Relaxed surfaces of Cu2ZnSnS4 (I-4)

Miller indices refer to the conventional cell with roughly a = 5.4 Å, c = 10.8 Å. A slab's termination, or an adsorbate's site, needn't be the most stable one. Unless it was free, the lattice is the bulk crystal's, which may come from another functional.

A (101) slab (6 Cu, 12 S, 3 Sn and 3 Zn atoms), relaxed in r2SCAN with the first 10 atoms held:
24
Lattice="5.4132 0 0 -2.7066 6.0502 0 0 0 28.2878" pbc="T T F"
Cu 2.707 2.42 11.465
S 1.395 0.599 11.981
Zn 0 4.839 12.675
S 3.983 3.083 13.263
Sn 0 1.209 13.886
S 1.311 5.369 14.54
Cu 2.707 3.628 15.096
S 1.431 1.834 15.759
Cu 0 6.048 16.306
S -1.311 4.228 16.823
S 1.385 2.988 7.184
Zn 2.374 1.367 8.351
S -1.456 5.459 8.355
Sn 0.016 3.669 8.969
S 4.102 1.743 9.783
Cu -2.652 5.978 10.21
S 1.408 4.25 10.935
Zn 0.011 2.432 17.477
S 4.015 0.644 18.109
Sn 2.781 4.841 18.781
S 1.38 2.886 19.389
Cu 2.404 0.818 19.607
Cu -0.061 4.144 20.336
S -1.559 5.543 20.875

A (110) slab (12 Cu, 24 S, 6 Sn and 6 Zn atoms), relaxed in r2SCAN:
48
Lattice="7.6554 0 0 0 10.8219 0 0 0 25.7631" pbc="T T F"
S 2.322 1.528 6.826
Cu 0.92 0.26 7.819
Zn 3.527 0.093 7.927
S 7.147 6.253 7.922
Sn 5.697 2.734 8.655
Sn 1.897 7.666 8.718
Cu 2.385 2.451 8.894
S 3.751 4.253 8.991
S 7.578 4.579 9.049
S 0.086 9.519 9.021
Cu 6.065 7.932 9.098
S 4.149 9.216 9.15
Cu 3.947 0.008 10.825
S 1.966 1.338 10.815
Zn 7.598 0.071 10.914
S 5.744 1.451 10.949
Zn 3.813 5.388 10.962
S 5.782 6.693 11.027
Cu 0.091 5.426 11.137
S 1.924 6.755 11.086
Sn 1.979 2.743 12.824
S 0.058 9.497 12.835
S 3.711 9.569 12.792
Cu 5.739 2.719 12.851
S 7.597 4.086 12.928
Cu 1.916 8.13 12.912
Sn 5.676 8.154 12.939
S 3.944 4.158 12.971
Cu 7.564 0.015 14.626
S 1.874 1.282 14.736
S 5.731 1.344 14.677
Zn 0.058 5.482 14.85
S 1.912 6.862 14.815
Zn 3.843 10.799 14.801
Cu 3.708 5.419 14.938
S 5.689 6.749 14.948
S 3.506 3.805 16.613
Cu 1.59 2.521 16.666
S 7.569 4.109 16.742
S 0.077 9.99 16.715
S 3.904 9.664 16.772
Cu 5.271 7.862 16.869
Sn 5.758 2.255 17.045
Sn 1.958 8.145 17.109
S 0.508 0.842 17.841
Zn 4.129 5.504 17.836
Cu 6.735 5.671 17.944
S 5.334 6.939 18.937

A (101) slab (12 Cu, 24 S, 6 Sn and 6 Zn atoms), relaxed in r2SCAN with the first 22 atoms held:
48
Lattice="6.628 0 0 -2.2069 9.8826 0 0 0 28.804" pbc="T T F"
S 3.301 2.886 11.434
S -1.117 7.828 11.434
Cu 1.103 2.471 11.981
Cu 3.314 7.413 11.981
S -0.023 4.412 12.498
S 2.188 9.353 12.498
Zn 4.417 3.954 13.192
Zn 0 8.895 13.192
S 1.188 1.036 13.779
S 3.398 5.977 13.779
Sn 5.521 0.495 14.402
Sn 1.103 5.437 14.402
S 4.366 2.541 15.056
S -0.052 7.482 15.056
Cu 2.207 1.978 15.612
Cu 4.417 6.919 15.612
S 1.09 3.875 16.275
S 3.301 8.817 16.275
Cu 5.521 3.46 16.823
Cu 1.103 8.402 16.823
S 2.184 0.459 17.339
S 4.394 5.401 17.339
S 2.17 3.646 7.606
S 4.458 8.458 7.562
Cu 2.977 1.732 7.992
Zn 2.64 7.98 8.71
S -1 5.071 8.794
Zn 0.286 3.228 8.858
S 1.221 9.791 8.956
Sn -1.123 9.31 9.518
Sn 3.437 4.466 9.581
S -0.059 1.494 10.242
S 2.134 6.437 10.249
Cu -0.081 5.895 10.745
Cu 4.377 0.994 10.787
Zn 2.247 4.906 18.101
Zn -2.178 9.861 18.063
S 5.603 1.983 18.58
S 1.126 6.915 18.566
Sn 3.295 1.528 19.303
Sn -1.129 6.256 19.372
S 4.265 8.364 19.866
Cu -0.01 3.383 19.994
S 2.19 3.558 19.958
Cu 1.952 8.324 20.054
Cu -0.62 9.203 20.775
S 5.533 4.868 21.22
S 3.472 0.14 21.296

A (112) slab (8 Cu, 16 S, 4 Sn and 4 Zn atoms), relaxed in r2SCAN with the first 16 atoms held:
32
Lattice="6.628 0 0 0 7.6554 0 0 0 24.4818" pbc="T T F"
S 2.159 0.084 10.305
S 2.188 3.743 10.265
S 5.609 5.766 10.268
S 5.511 1.889 10.405
Cu 0 0 11.092
Cu 3.314 1.914 11.092
Zn 0 3.828 11.092
Sn 3.314 5.742 11.092
S 3.398 1.939 13.392
S 6.576 3.912 13.43
S 6.605 7.571 13.39
S 3.301 5.717 13.53
Zn 4.417 0 14.217
Sn 1.103 1.914 14.217
Cu 4.417 3.828 14.217
Cu 1.103 5.742 14.217
S 1.164 1.934 7.17
S 4.341 3.906 7.188
S 4.393 7.548 7.169
S 1.065 5.683 7.315
Sn 5.488 1.913 7.913
Cu 2.176 3.868 7.904
Cu 5.56 5.689 7.895
Zn 2.16 7.602 7.881
S 4.428 0.116 16.549
S 4.454 3.966 16.547
S 1.042 5.872 16.551
Cu 2.234 0.059 16.741
S 1.104 2 16.702
Cu 5.497 2.041 16.726
Zn 2.239 4.002 16.745
Sn 5.483 5.884 17.924

A (123) slab (12 Cu, 24 S, 6 Sn and 6 Zn atoms), relaxed in r2SCAN with the first 18 atoms held:
48
Lattice="6.628 0 0 -2.2105 11.9007 0 0 0 26.1171" pbc="T T F"
S 0.048 1.766 10.937
Zn -0.004 9.848 11.16
S 1.113 11.899 11.314
Sn 3.31 8.002 11.663
S 4.437 10.147 11.936
Cu -0.004 6.155 12.165
S 1.016 8.194 12.465
Cu 3.31 4.308 12.668
S 4.465 6.28 12.947
Zn -0.004 2.462 13.17
S 1.113 4.512 13.324
Sn 3.31 0.615 13.673
S 4.437 2.76 13.946
Cu 4.414 10.669 14.176
S 1.016 0.807 14.475
Cu 1.1 8.822 14.678
S 2.255 10.794 14.957
Zn 4.414 6.976 15.181
Sn -1.062 10.775 7.095
S 5.404 2.878 7.267
Zn 4.298 0.944 7.712
S 2.08 1.083 7.822
S 3.313 11.047 8.373
Cu 2.165 9.212 8.718
S -0.03 9.219 8.927
Cu -1.122 7.341 9.21
S 3.283 7.327 9.263
Sn 5.531 3.401 9.536
Zn 2.233 5.347 9.693
S -0.005 5.572 9.909
Cu 2.143 1.483 10.036
S 3.257 3.536 10.496
Cu 3.333 11.673 10.578
S -1.102 9.028 15.347
Sn 1.165 5.028 15.722
S 2.231 7.239 15.922
Cu 4.343 3.086 16.263
S 5.421 5.224 16.4
Cu 1.038 1.476 16.727
S 2.255 3.386 17.046
Zn 2.226 11.566 17.265
S 5.552 1.635 17.355
Sn -1.142 9.739 17.746
Cu 1.848 8.23 17.87
S 0.005 11.84 17.95
Cu -0.644 6.566 17.953
S 3.207 9.87 18.522
S 0.029 8.154 19.178

A (213) slab (12 Cu, 24 S, 6 Sn and 6 Zn atoms), relaxed in r2SCAN with the first 18 atoms held:
48
Lattice="6.628 0 0 2.2105 11.9007 0 0 0 26.1562" pbc="T T F"
Cu 0 0 10.976
S 2.188 3.829 11.16
Cu 3.314 1.847 11.478
S 5.609 5.78 11.694
Zn 6.628 3.693 11.981
S 2.159 7.675 12.249
Sn 3.314 5.54 12.483
S 5.511 9.39 12.819
Cu 6.628 7.387 12.986
S 2.188 11.216 13.17
Cu 3.314 9.234 13.488
S 3.398 1.267 13.704
Zn 6.628 11.08 13.991
S 6.576 3.161 14.259
Sn 1.103 1.026 14.493
S 3.301 4.876 14.829
Cu 4.417 2.873 14.996
S 6.605 6.702 15.181
S 4.38 1.137 7.075
S 1.17 2.968 7.585
S 4.346 4.865 8.188
Zn 2.456 1.288 8.301
Cu 7.362 11.462 8.261
Sn 5.551 2.836 8.455
S 7.7 6.487 8.696
Cu 2.21 4.6 8.917
S 4.417 8.311 9.088
Cu 5.599 6.319 9.397
S 7.862 10.155 9.844
Zn 2.253 7.955 9.882
S 2.155 0.243 10.291
Sn 5.49 9.944 10.445
S 5.521 2.015 10.793
Cu 1.08 4.703 15.568
S 3.363 8.572 15.703
Zn 4.473 6.484 16.117
S 6.612 10.531 16.275
Cu 4.4 10.368 16.434
Sn 7.724 8.335 16.641
S 1.142 0.398 16.891
Cu 5.532 0.41 16.95
S 4.5 2.324 17.249
Zn 2.286 2.34 17.479
S 1.123 4.207 17.806
S 4.428 6.04 18.344
Cu 2.221 6.053 18.482
S 7.635 7.813 18.92
Sn 5.48 3.894 19.106
